Relaxed structures: Im-3m Nb(110) on I4/mmm TiAl3(112)

11 cells of Nb(110) on 3 of TiAl3(112), with [1-13] along [1-10]; the film is strained by −1.2% and −1.9% in the plane and +2.7% along its normal. The learned potential PET-MAD placed the film on the substrate, for up to three pairs of terminations. DFT then relaxed up to 6 Å on each side of the interface, with the rest of the substrate held and the rest of the film rigid, and the same atoms of each slab alone.

The interface (Al54Nb55Ti18), relaxed in r2SCAN+rVV10:
127
Lattice="0 5.3961 0 -15.1633 0 0 0 0 38.4" pbc="T T F"
Al -12.444 0.004 7.569
Al -7.389 0.004 7.569
Al -2.335 0.004 7.569
Al -14.844 1.389 7.622
Al -9.789 1.389 7.622
Al -4.735 1.389 7.622
Al -14.846 4.015 7.623
Al -9.791 4.015 7.623
Al -4.737 4.015 7.623
Ti -12.25 2.7 7.676
Ti -7.196 2.7 7.676
Ti -2.141 2.7 7.676
Ti -10.835 0.001 9.865
Ti -5.78 0.001 9.865
Ti -0.726 0.001 9.865
Al -13.354 1.349 9.893
Al -8.3 1.349 9.893
Al -3.245 1.349 9.893
Al -10.803 2.699 9.928
Al -5.748 2.699 9.928
Al -0.694 2.699 9.928
Al -13.353 4.047 9.894
Al -8.299 4.047 9.894
Al -3.244 4.047 9.894
Al -14.43 0 12.175
Al -9.375 0 12.175
Al -4.321 0 12.175
Al -11.902 1.349 12.175
Al -6.848 1.349 12.175
Al -1.793 1.349 12.175
Ti -14.43 2.698 12.175
Ti -9.375 2.698 12.175
Ti -4.321 2.698 12.175
Al -11.902 4.047 12.175
Al -6.848 4.047 12.175
Al -1.793 4.047 12.175
Ti -12.989 0 14.456
Ti -7.935 0 14.456
Ti -2.88 0 14.456
Al -10.462 1.349 14.456
Al -5.408 1.349 14.456
Al -0.353 1.349 14.456
Al -12.989 2.698 14.456
Al -7.935 2.698 14.456
Al -2.88 2.698 14.456
Al -10.462 4.047 14.456
Al -5.408 4.047 14.456
Al -0.353 4.047 14.456
Al -11.543 0.009 16.748
Al -1.422 0.047 16.709
Al -9.012 1.324 16.737
Al -14.072 1.36 16.725
Al -3.948 1.354 16.724
Ti -1.442 2.755 16.706
Al -14.067 4.049 16.735
Al -3.967 4.062 16.715
Al -6.491 5.347 16.733
Ti -6.466 2.641 16.755
Ti -11.551 2.709 16.756
Al -8.997 4.03 16.756
Al -2.333 1.504 18.934
Al -9.97 2.677 18.934
Ti -5.105 0.052 19.036
Al -12.647 1.433 19.007
Al -4.803 2.72 19.02
Al -0.025 2.676 18.982
Al -7.437 3.804 19.036
Al -2.57 4.303 19.013
Ti -15.132 5.333 18.999
Al -7.601 1.144 19.068
Al -12.618 4.108 19.071
Ti -10.15 5.38 19.089
Nb -11.465 2.738 21.328
Nb -12.868 0.241 21.422
Nb -0.532 0.77 21.376
Nb -3.373 1.194 21.368
Nb -6.023 1.857 21.384
Nb -8.729 2.393 21.351
Nb -14.153 3.215 21.378
Nb -1.717 3.584 21.446
Nb -4.541 4.188 21.417
Nb -7.349 4.931 21.45
Nb -10.116 5.257 21.672
Nb -1.137 2.208 23.749
Nb -5.26 0.327 23.804
Nb -8.019 0.862 23.83
Nb -10.824 1.315 23.823
Nb -13.547 1.755 23.805
Nb -3.905 2.761 23.78
Nb -6.659 3.3 23.808
Nb -9.399 3.766 23.821
Nb -12.197 4.199 23.81
Nb -14.928 4.693 23.806
Nb -2.515 5.161 23.803
Nb -12.86 0.306 26.183
Nb -0.454 0.796 26.183
Nb -3.211 1.287 26.183
Nb -5.968 1.777 26.183
Nb -8.724 2.268 26.183
Nb -11.481 2.758 26.183
Nb -14.238 3.249 26.183
Nb -1.832 3.739 26.183
Nb -4.589 4.23 26.183
Nb -7.346 4.721 26.183
Nb -10.103 5.211 26.183
Nb -5.278 0.307 28.578
Nb -8.035 0.798 28.578
Nb -10.792 1.288 28.578
Nb -13.549 1.779 28.578
Nb -1.142 2.269 28.578
Nb -3.899 2.76 28.578
Nb -6.656 3.25 28.578
Nb -9.413 3.741 28.578
Nb -12.17 4.231 28.578
Nb -14.927 4.722 28.578
Nb -2.521 5.213 28.578
Nb -12.86 0.305 30.852
Nb -0.454 0.796 30.852
Nb -3.211 1.286 30.852
Nb -5.968 1.777 30.852
Nb -8.725 2.268 30.852
Nb -11.481 2.758 30.852
Nb -14.238 3.249 30.852
Nb -1.832 3.739 30.852
Nb -4.589 4.23 30.852
Nb -7.346 4.72 30.852
Nb -10.103 5.211 30.852

The strained slab of Im-3m Nb(110) alone (Nb55), relaxed in r2SCAN+rVV10:
55
Lattice="0 5.3961 0 -15.1633 0 0 0 0 22.4" pbc="T T F"
Nb -12.864 0.303 6.524
Nb -0.457 0.794 6.524
Nb -3.214 1.284 6.524
Nb -5.971 1.775 6.524
Nb -8.728 2.266 6.524
Nb -11.485 2.756 6.524
Nb -14.242 3.247 6.524
Nb -1.836 3.737 6.524
Nb -4.593 4.228 6.524
Nb -7.35 4.718 6.524
Nb -10.107 5.209 6.524
Nb -5.282 0.303 8.817
Nb -8.039 0.793 8.817
Nb -10.796 1.284 8.817
Nb -13.553 1.775 8.817
Nb -1.147 2.265 8.817
Nb -3.904 2.756 8.817
Nb -6.661 3.246 8.817
Nb -9.418 3.737 8.817
Nb -12.175 4.227 8.817
Nb -14.932 4.718 8.817
Nb -2.526 5.208 8.817
Nb -12.864 0.303 11.197
Nb -0.458 0.794 11.197
Nb -3.215 1.284 11.197
Nb -5.972 1.775 11.197
Nb -8.729 2.265 11.197
Nb -11.486 2.756 11.197
Nb -14.243 3.246 11.197
Nb -1.836 3.737 11.197
Nb -4.593 4.227 11.197
Nb -7.35 4.718 11.197
Nb -10.107 5.208 11.197
Nb -5.282 0.304 13.593
Nb -8.039 0.795 13.593
Nb -10.796 1.285 13.593
Nb -13.553 1.776 13.593
Nb -1.147 2.267 13.593
Nb -3.904 2.757 13.593
Nb -6.66 3.248 13.593
Nb -9.418 3.738 13.593
Nb -12.175 4.229 13.593
Nb -14.931 4.719 13.593
Nb -2.525 5.21 13.593
Nb -12.864 0.303 15.866
Nb -0.458 0.793 15.866
Nb -3.215 1.284 15.866
Nb -5.972 1.775 15.866
Nb -8.729 2.265 15.866
Nb -11.486 2.756 15.866
Nb -14.243 3.246 15.866
Nb -1.836 3.737 15.866
Nb -4.593 4.227 15.866
Nb -7.35 4.718 15.866
Nb -10.107 5.208 15.866
